Relaxed structures from a DFT study of Cr on Rh's site at the 1/2⟨110⟩ 60° dislocation in Rh (Fm-3m)

They can include metastable forms and reference structures, such as a clean host or a free molecule. Learned potentials proposed many of the starting structures, and made any amorphous part.

The defect in the dipole's cell (CrRh629, net moment 0.5 μB), relaxed in PBEsol with the first 423 atoms held:
630
Lattice="40.6923 0 -0.6684 1.2043 26.2167 0.6924 0 0 8.0214" pbc="T T T"
Rh 39.639 9.877 -0.299
Rh 22.783 5.244 -0.15
Rh 38.204 7.618 -0.202
Rh 35.098 9.699 -0.171
Rh 36.579 11.949 -0.233
Rh 33.828 0.95 -0.06
Rh 35.337 3.162 -0.056
Rh 27.461 5.187 -0.125
Rh 32.133 5.243 -0.098
Rh 36.815 5.379 -0.078
Rh 24.398 7.395 -0.107
Rh 29.011 7.377 -0.102
Rh 19.806 7.525 -0.113
Rh 33.62 7.463 -0.122
Rh 25.966 9.565 -0.075
Rh 30.534 9.587 -0.102
Rh 21.406 9.667 -0.066
Rh 32.038 11.811 -0.119
Rh 38.6 1.124 0.007
Rh 40.088 3.338 0.003
Rh 2.021 7.829 0.24
Rh 0.868 5.543 0.703
Rh 36.815 22.917 0.705
Rh 38.303 25.131 0.701
Rh 2.701 1.299 0.774
Rh 40.088 20.876 0.786
Rh 41.566 23.092 0.764
Rh 7.524 1.367 0.937
Rh 4.237 3.482 0.891
Rh 40.325 14.306 0.942
Rh 38.699 18.637 0.91
Rh 12.33 1.321 1.006
Rh 9.119 3.534 1.036
Rh 40.47 7.722 1.049
Rh 38.845 12.043 1.031
Rh 37.264 16.377 1.008
Rh 13.991 3.427 1.091
Rh 5.761 5.64 1.101
Rh 37.373 9.78 1.11
Rh 35.793 14.118 1.095
Rh 25.124 5.201 1.198
Rh 29.797 5.202 1.227
Rh 20.435 5.313 1.179
Rh 34.471 5.305 1.249
Rh 15.682 5.508 1.171
Rh 10.679 5.668 1.161
Rh 22.096 7.448 1.227
Rh 26.704 7.371 1.234
Rh 31.317 7.41 1.23
Rh 35.918 7.533 1.186
Rh 17.535 7.624 1.223
Rh 13.092 7.872 1.235
Rh 32.817 9.634 1.207
Rh 34.31 11.87 1.167
Rh 36.211 1.033 1.312
Rh 32.972 3.09 1.255
Rh 37.709 3.246 1.306
Rh 39.172 5.462 1.281
Rh 8.712 7.89 1.279
Rh 23.683 9.601 1.267
Rh 28.251 9.561 1.252
Rh 19.139 9.757 1.275
Rh 14.644 9.988 1.295
Rh 10.167 10.113 1.344
Rh 16.198 12.118 1.341
Rh 4.257 7.856 1.431
Rh 5.706 10.07 1.444
Rh 7.198 12.293 1.428
Rh 11.697 12.292 1.371
Rh 13.247 14.443 1.402
Rh 8.709 14.504 1.432
Rh 14.805 16.59 1.442
Rh 2.382 25.305 1.436
Rh 2.685 12.212 1.54
Rh 4.172 14.444 1.496
Rh 1.112 16.556 1.548
Rh 5.676 16.668 1.478
Rh 10.244 16.691 1.451
Rh 2.59 18.792 1.498
Rh 7.199 18.879 1.478
Rh 11.812 18.861 1.483
Rh 4.077 21.012 1.474
Rh 13.427 21.012 1.526
Rh 8.749 21.069 1.501
Rh 5.6 23.218 1.488
Rh 7.151 25.407 1.544
Rh 1.209 9.975 1.613
Rh 15.054 23.141 1.586
Rh 10.326 23.24 1.551
Rh 11.919 25.398 1.622
Rh 35.906 25.035 1.999
Rh 0.304 1.219 2.051
Rh 1.797 3.434 2.077
Rh 37.731 20.793 2.1
Rh 39.194 23.009 2.075
Rh 40.692 25.222 2.07
Rh 5.11 1.342 2.204
Rh 40.986 18.722 2.196
Rh 9.931 1.367 2.315
Rh 6.673 3.512 2.323
Rh 3.327 5.594 2.303
Rh 41.111 12.137 2.288
Rh 39.531 16.474 2.272
Rh 36.434 18.532 2.334
Rh 14.732 1.227 2.363
Rh 16.392 3.313 2.441
Rh 11.568 3.517 2.406
Rh 39.639 9.877 2.374
Rh 36.579 11.949 2.441
Rh 38.059 14.212 2.351
Rh 22.783 5.244 2.524
Rh 27.461 5.187 2.549
Rh 18.073 5.403 2.511
Rh 13.223 5.612 2.504
Rh 8.193 5.663 2.482
Rh 38.204 7.618 2.472
Rh 35.098 9.699 2.502
Rh 33.828 0.95 2.613
Rh 35.337 3.162 2.617
Rh 32.133 5.243 2.576
Rh 36.815 5.379 2.596
Rh 24.398 7.395 2.567
Rh 29.011 7.377 2.572
Rh 19.806 7.525 2.561
Rh 33.62 7.463 2.552
Rh 15.296 7.746 2.563
Rh 10.905 7.923 2.589
Rh 25.966 9.565 2.599
Rh 30.534 9.587 2.572
Rh 21.406 9.667 2.608
Rh 16.886 9.868 2.619
Rh 32.038 11.811 2.554
Rh 38.6 1.124 2.681
Rh 40.088 3.338 2.677
Rh 6.492 7.859 2.666
Rh 7.936 10.096 2.723
Rh 12.404 10.082 2.652
Rh 18.446 12.002 2.666
Rh 13.949 12.223 2.691
Rh 9.446 12.31 2.731
Rh 15.511 14.36 2.73
Rh 4.946 12.263 2.812
Rh 6.442 14.485 2.795
Rh 10.978 14.492 2.751
Rh 3.393 16.621 2.843
Rh 7.96 16.694 2.798
Rh 12.528 16.655 2.783
Rh 4.893 18.845 2.82
Rh 14.114 18.809 2.823
Rh 9.506 18.885 2.816
Rh 1.739 20.95 2.801
Rh 6.413 21.054 2.822
Rh 3.238 23.165 2.794
Rh 4.764 25.371 2.82
Rh 2.021 7.829 2.913
Rh 3.464 10.04 2.855
Rh 1.901 14.385 2.884
Rh 11.086 21.055 2.852
Rh 7.963 23.243 2.859
Rh 12.687 23.206 2.908
Rh 9.538 25.418 2.928
Rh 14.3 25.339 2.979
Rh 2.701 1.299 3.447
Rh 0.868 5.543 3.376
Rh 36.815 22.917 3.379
Rh 41.566 23.092 3.438
Rh 38.303 25.131 3.375
Rh 40.088 20.876 3.459
Rh 7.524 1.367 3.611
Rh 4.237 3.482 3.565
Rh 40.325 14.306 3.616
Rh 38.699 18.637 3.584
Rh 12.33 1.321 3.679
Rh 9.119 3.534 3.71
Rh 40.47 7.722 3.722
Rh 38.845 12.043 3.705
Rh 37.264 16.377 3.682
Rh 13.991 3.427 3.765
Rh 15.682 5.508 3.845
Rh 5.761 5.64 3.775
Rh 10.679 5.668 3.835
Rh 37.373 9.78 3.784
Rh 34.31 11.87 3.84
Rh 35.793 14.118 3.769
Rh 32.972 3.09 3.929
Rh 25.124 5.201 3.871
Rh 29.797 5.202 3.901
Rh 20.435 5.313 3.852
Rh 34.471 5.305 3.923
Rh 22.096 7.448 3.901
Rh 26.704 7.371 3.908
Rh 31.317 7.41 3.904
Rh 35.918 7.533 3.86
Rh 17.535 7.624 3.897
Rh 13.092 7.872 3.909
Rh 23.683 9.601 3.941
Rh 28.251 9.561 3.926
Rh 32.817 9.634 3.881
Rh 19.139 9.757 3.949
Rh 36.211 1.033 3.985
Rh 37.709 3.246 3.98
Rh 39.172 5.462 3.955
Rh 8.712 7.89 3.953
Rh 14.644 9.988 3.969
Rh 10.167 10.113 4.018
Rh 16.198 12.118 4.015
Rh 11.697 12.292 4.044
Rh 4.257 7.856 4.105
Rh 5.706 10.07 4.117
Rh 7.198 12.293 4.102
Rh 13.247 14.443 4.076
Rh 8.709 14.504 4.106
Rh 14.805 16.59 4.116
Rh 10.244 16.691 4.125
Rh 4.077 21.012 4.148
Rh 2.382 25.305 4.11
Rh 2.685 12.212 4.213
Rh 4.172 14.444 4.17
Rh 1.112 16.556 4.222
Rh 5.676 16.668 4.152
Rh 2.59 18.792 4.172
Rh 7.199 18.879 4.152
Rh 11.812 18.861 4.156
Rh 13.427 21.012 4.2
Rh 8.749 21.069 4.175
Rh 5.6 23.218 4.161
Rh 10.326 23.24 4.225
Rh 7.151 25.407 4.217
Rh 1.209 9.975 4.286
Rh 15.054 23.141 4.26
Rh 11.919 25.398 4.295
Rh 0.304 1.219 4.725
Rh 39.194 23.009 4.749
Rh 35.906 25.035 4.672
Rh 40.692 25.222 4.744
Rh 1.797 3.434 4.751
Rh 37.731 20.793 4.774
Rh 5.11 1.342 4.877
Rh 39.531 16.474 4.946
Rh 40.986 18.722 4.87
Rh 14.732 1.227 5.036
Rh 9.931 1.367 4.989
Rh 6.672 3.512 4.996
Rh 3.327 5.594 4.977
Rh 39.639 9.877 5.048
Rh 41.111 12.137 4.962
Rh 38.059 14.212 5.025
Rh 36.434 18.532 5.008
Rh 16.392 3.313 5.115
Rh 11.568 3.517 5.079
Rh 38.204 7.618 5.146
Rh 36.579 11.949 5.114
Rh 22.783 5.244 5.198
Rh 27.461 5.187 5.223
Rh 32.133 5.243 5.25
Rh 18.073 5.403 5.184
Rh 13.223 5.612 5.177
Rh 8.193 5.663 5.156
Rh 24.398 7.395 5.241
Rh 29.011 7.377 5.246
Rh 19.806 7.525 5.234
Rh 33.62 7.463 5.226
Rh 15.296 7.746 5.237
Rh 30.534 9.587 5.246
Rh 35.098 9.699 5.176
Rh 32.038 11.811 5.228
Rh 33.828 0.95 5.287
Rh 35.337 3.162 5.291
Rh 40.088 3.338 5.35
Rh 36.815 5.379 5.27
Rh 6.492 7.859 5.34
Rh 10.905 7.923 5.263
Rh 25.966 9.565 5.272
Rh 21.406 9.667 5.282
Rh 16.886 9.868 5.293
Rh 12.404 10.082 5.325
Rh 18.446 12.002 5.34
Rh 38.6 1.124 5.354
Rh 7.936 10.096 5.397
Rh 13.949 12.223 5.365
Rh 9.446 12.31 5.404
Rh 15.511 14.36 5.403
Rh 10.978 14.492 5.425
Rh 3.464 10.04 5.529
Rh 4.946 12.263 5.486
Rh 6.442 14.485 5.469
Rh 3.393 16.621 5.517
Rh 7.96 16.694 5.472
Rh 12.528 16.655 5.456
Rh 4.893 18.845 5.494
Rh 14.114 18.809 5.497
Rh 9.506 18.885 5.49
Rh 1.739 20.95 5.475
Rh 6.413 21.054 5.496
Rh 11.086 21.055 5.526
Rh 3.238 23.165 5.468
Rh 7.963 23.243 5.533
Rh 4.764 25.371 5.494
Rh 2.021 7.829 5.587
Rh 1.901 14.385 5.557
Rh 12.687 23.206 5.582
Rh 9.538 25.418 5.602
Rh 14.3 25.339 5.653
Rh 0.868 5.543 6.05
Rh 38.303 25.131 6.049
Rh 2.701 1.299 6.121
Rh 40.088 20.876 6.133
Rh 36.815 22.917 6.052
Rh 41.566 23.092 6.112
Rh 4.237 3.482 6.239
Rh 7.524 1.367 6.284
Rh 40.325 14.306 6.29
Rh 38.699 18.637 6.258
Rh 12.33 1.321 6.353
Rh 13.991 3.427 6.438
Rh 9.119 3.534 6.383
Rh 5.761 5.64 6.449
Rh 40.47 7.722 6.396
Rh 38.845 12.043 6.378
Rh 35.793 14.118 6.442
Rh 37.264 16.377 6.356
Rh 25.124 5.201 6.545
Rh 20.435 5.313 6.526
Rh 15.682 5.508 6.518
Rh 10.679 5.668 6.509
Rh 35.918 7.533 6.533
Rh 37.373 9.78 6.457
Rh 34.31 11.87 6.514
Rh 32.972 3.09 6.603
Rh 29.797 5.202 6.575
Rh 34.471 5.305 6.596
Rh 39.172 5.462 6.629
Rh 22.096 7.448 6.574
Rh 26.704 7.371 6.581
Rh 31.317 7.41 6.577
Rh 17.535 7.624 6.571
Rh 8.712 7.89 6.627
Rh 13.092 7.872 6.583
Rh 23.683 9.601 6.614
Rh 28.251 9.561 6.599
Rh 32.817 9.634 6.554
Rh 19.139 9.757 6.622
Rh 14.644 9.988 6.643
Rh 36.211 1.033 6.659
Rh 37.709 3.246 6.654
Rh 10.167 10.113 6.691
Rh 16.198 12.118 6.689
Rh 11.697 12.292 6.718
Rh 4.257 7.856 6.778
Rh 5.706 10.071 6.791
Rh 7.198 12.293 6.775
Rh 4.172 14.444 6.843
Rh 13.247 14.443 6.75
Rh 8.709 14.504 6.78
Rh 14.805 16.59 6.79
Rh 5.676 16.668 6.826
Rh 10.244 16.691 6.799
Rh 2.59 18.792 6.846
Rh 7.199 18.879 6.826
Rh 11.812 18.861 6.83
Rh 4.077 21.012 6.821
Rh 8.749 21.069 6.848
Rh 5.6 23.218 6.835
Rh 2.382 25.305 6.784
Rh 2.685 12.212 6.887
Rh 1.112 16.556 6.895
Rh 13.427 21.012 6.874
Rh 15.054 23.141 6.934
Rh 10.326 23.24 6.898
Rh 7.151 25.407 6.891
Rh 1.209 9.975 6.96
Rh 11.919 25.398 6.969
Rh 35.906 25.035 7.346
Rh 0.304 1.219 7.398
Rh 1.797 3.434 7.424
Rh 37.731 20.793 7.447
Rh 39.194 23.009 7.422
Rh 40.692 25.222 7.417
Rh 40.986 18.722 7.544
Rh 5.11 1.342 7.551
Rh 41.111 12.137 7.635
Rh 39.531 16.474 7.62
Rh 14.732 1.227 7.71
Rh 9.931 1.367 7.662
Rh 6.672 3.512 7.67
Rh 3.327 5.594 7.651
Rh 38.059 14.212 7.698
Rh 36.434 18.532 7.681
Rh 16.392 3.313 7.788
Rh 11.568 3.517 7.753
Rh 8.193 5.663 7.829
Rh 18.073 5.403 7.858
Rh 13.223 5.612 7.851
Rh 15.296 7.746 7.911
Rh 10.905 7.924 7.936
Rh 6.492 7.859 8.014
Rh 16.886 9.868 7.967
Rh 12.404 10.082 7.999
Rh 18.446 12.002 8.014
Rh 13.949 12.223 8.038
Rh 7.936 10.096 8.07
Rh 9.446 12.31 8.078
Rh 15.511 14.36 8.078
Rh 6.442 14.485 8.143
Rh 10.978 14.492 8.1
Rh 7.96 16.694 8.146
Rh 12.528 16.655 8.131
Rh 1.739 20.95 8.149
Rh 3.238 23.165 8.142
Rh 3.464 10.04 8.202
Rh 4.946 12.263 8.16
Rh 1.901 14.385 8.232
Rh 3.393 16.621 8.191
Rh 4.893 18.845 8.168
Rh 14.114 18.809 8.171
Rh 9.506 18.885 8.164
Rh 6.413 21.054 8.171
Rh 11.086 21.055 8.2
Rh 7.963 23.243 8.207
Rh 4.764 25.371 8.168
Rh 12.687 23.206 8.256
Rh 14.3 25.339 8.327
Rh 9.538 25.418 8.276
Rh 19.528 1.003 -0.281
Rh 29.062 0.85 -0.166
Rh 24.294 0.854 -0.245
Rh 25.885 3.016 -0.174
Rh 21.158 3.113 -0.209
Rh 33.525 14.042 -0.164
Rh 30.608 3.035 -0.112
Rh 27.5 11.755 -0.057
Rh 29.011 13.967 -0.053
Rh 22.965 11.813 -0.027
Rh 24.513 13.97 0.005
Rh 26.039 16.165 0.03
Rh 23.097 18.372 0.141
Rh 27.486 18.391 0.102
Cr 25.579 20.592 0.218
Rh 30.447 20.616 0.277
Rh 27.056 22.684 0.333
Rh 22.239 22.812 0.287
Rh 23.892 24.924 0.373
Rh 28.704 24.898 0.445
Rh 31.973 22.771 0.489
Rh 33.509 24.955 0.603
Rh 35.345 20.711 0.674
Rh 17.133 1.114 1.041
Rh 26.674 0.838 1.123
Rh 21.914 0.913 1.071
Rh 23.524 3.049 1.142
Rh 18.782 3.203 1.115
Rh 34.188 18.426 1.136
Rh 31.449 0.886 1.23
Rh 28.248 3.014 1.191
Rh 31.263 13.994 1.237
Rh 32.744 16.215 1.194
Rh 25.233 11.766 1.298
Rh 29.767 11.773 1.254
Rh 20.701 11.896 1.32
Rh 26.762 13.956 1.316
Rh 28.266 16.171 1.326
Rh 22.261 14.031 1.358
Rh 17.764 14.253 1.383
Rh 23.807 16.177 1.395
Rh 19.321 16.384 1.43
Rh 29.712 18.402 1.387
Rh 25.281 18.401 1.451
Rh 20.904 18.505 1.489
Rh 16.403 18.731 1.489
Rh 23.05 20.632 1.541
Rh 18.143 20.852 1.538
Rh 28.01 20.594 1.566
Rh 24.667 22.712 1.633
Rh 19.83 22.936 1.608
Rh 29.538 22.74 1.727
Rh 26.286 24.886 1.735
Rh 21.491 25.018 1.689
Rh 16.689 25.246 1.659
Rh 32.891 20.661 1.753
Rh 31.103 24.912 1.85
Rh 34.417 22.822 1.973
Rh 24.294 0.858 2.428
Rh 19.526 1.004 2.392
Rh 35.001 16.279 2.437
Rh 29.062 0.85 2.508
Rh 25.886 3.017 2.499
Rh 21.159 3.11 2.466
Rh 33.525 14.042 2.51
Rh 30.611 3.038 2.562
Rh 22.965 11.813 2.647
Rh 27.5 11.756 2.617
Rh 29.011 13.968 2.621
Rh 30.501 16.188 2.605
Rh 31.951 18.398 2.618
Rh 24.512 13.967 2.678
Rh 20.012 14.136 2.709
Rh 26.038 16.15 2.702
Rh 21.564 16.263 2.754
Rh 17.07 16.498 2.775
Rh 23.104 18.374 2.816
Rh 27.484 18.371 2.773
Rh 18.67 18.63 2.827
Rh 25.58 20.593 2.842
Rh 20.528 20.743 2.883
Rh 15.778 20.944 2.871
Rh 17.435 23.05 2.935
Rh 30.47 20.617 2.957
Rh 27.107 22.728 3.015
Rh 22.236 22.812 2.96
Rh 19.085 25.136 3.009
Rh 23.883 24.935 3.053
Rh 28.694 24.892 3.114
Rh 31.983 22.775 3.163
Rh 35.342 20.711 3.347
Rh 33.513 24.958 3.277
Rh 21.913 0.911 3.747
Rh 17.133 1.114 3.715
Rh 26.675 0.839 3.797
Rh 23.524 3.049 3.816
Rh 18.781 3.203 3.789
Rh 34.189 18.425 3.81
Rh 31.449 0.886 3.904
Rh 28.248 3.014 3.865
Rh 29.768 11.774 3.928
Rh 31.264 13.994 3.911
Rh 32.744 16.214 3.868
Rh 25.233 11.765 3.972
Rh 20.701 11.895 3.994
Rh 22.261 14.031 4.032
Rh 26.762 13.954 3.992
Rh 28.269 16.17 4
Rh 17.764 14.253 4.057
Rh 23.806 16.175 4.07
Rh 19.322 16.384 4.104
Rh 25.287 18.361 4.14
Rh 29.713 18.4 4.059
Rh 20.905 18.506 4.161
Rh 16.401 18.731 4.163
Rh 23.019 20.633 4.221
Rh 28.032 20.595 4.242
Rh 18.139 20.852 4.213
Rh 24.658 22.727 4.32
Rh 19.825 22.938 4.283
Rh 16.689 25.246 4.332
Rh 32.892 20.661 4.429
Rh 29.547 22.745 4.403
Rh 26.281 24.888 4.409
Rh 21.486 25.017 4.363
Rh 31.106 24.915 4.523
Rh 34.415 22.823 4.647
Rh 24.294 0.856 5.104
Rh 19.526 1.003 5.067
Rh 21.158 3.111 5.137
Rh 35.001 16.28 5.111
Rh 29.063 0.851 5.181
Rh 25.886 3.016 5.173
Rh 30.611 3.039 5.236
Rh 33.525 14.042 5.184
Rh 22.965 11.813 5.321
Rh 27.5 11.758 5.29
Rh 29.011 13.968 5.295
Rh 30.502 16.187 5.28
Rh 31.951 18.396 5.292
Rh 24.512 13.967 5.353
Rh 20.012 14.136 5.382
Rh 26.04 16.152 5.375
Rh 21.564 16.263 5.428
Rh 17.07 16.498 5.449
Rh 23.104 18.374 5.489
Rh 27.483 18.376 5.45
Rh 18.669 18.629 5.501
Rh 15.779 20.943 5.545
Rh 25.581 20.603 5.618
Rh 30.468 20.616 5.622
Rh 20.528 20.742 5.55
Rh 22.236 22.811 5.635
Rh 17.434 23.049 5.61
Rh 27.11 22.735 5.686
Rh 23.882 24.934 5.718
Rh 19.085 25.135 5.684
Rh 31.979 22.775 5.838
Rh 28.695 24.894 5.791
Rh 35.342 20.712 6.02
Rh 33.513 24.957 5.951
Rh 21.914 0.912 6.421
Rh 17.133 1.114 6.389
Rh 26.674 0.838 6.471
Rh 23.524 3.049 6.49
Rh 28.247 3.013 6.539
Rh 18.782 3.203 6.463
Rh 32.744 16.215 6.542
Rh 34.188 18.426 6.484
Rh 31.449 0.886 6.577
Rh 25.233 11.766 6.646
Rh 29.767 11.773 6.602
Rh 31.263 13.994 6.585
Rh 20.701 11.895 6.667
Rh 22.26 14.031 6.707
Rh 26.762 13.955 6.667
Rh 17.764 14.253 6.731
Rh 23.807 16.176 6.746
Rh 28.267 16.172 6.674
Rh 29.711 18.407 6.734
Rh 19.321 16.384 6.777
Rh 25.281 18.379 6.826
Rh 20.904 18.506 6.834
Rh 16.403 18.731 6.837
Rh 23.045 20.634 6.899
Rh 28.003 20.601 6.92
Rh 18.143 20.852 6.888
Rh 24.681 22.7 7.015
Rh 19.829 22.936 6.957
Rh 21.491 25.018 7.037
Rh 16.689 25.246 7.006
Rh 32.888 20.662 7.101
Rh 29.537 22.743 7.078
Rh 26.287 24.886 7.085
Rh 31.104 24.913 7.196
Rh 34.415 22.822 7.322
Rh 35.001 16.279 7.785
Rh 30.5 16.188 7.953
Rh 31.949 18.401 7.967
Rh 20.011 14.135 8.056
Rh 21.562 16.263 8.101
Rh 17.07 16.498 8.123
Rh 18.671 18.63 8.175
Rh 20.55 20.742 8.227
Rh 15.778 20.943 8.219
Rh 17.434 23.049 8.283
Rh 19.085 25.135 8.357
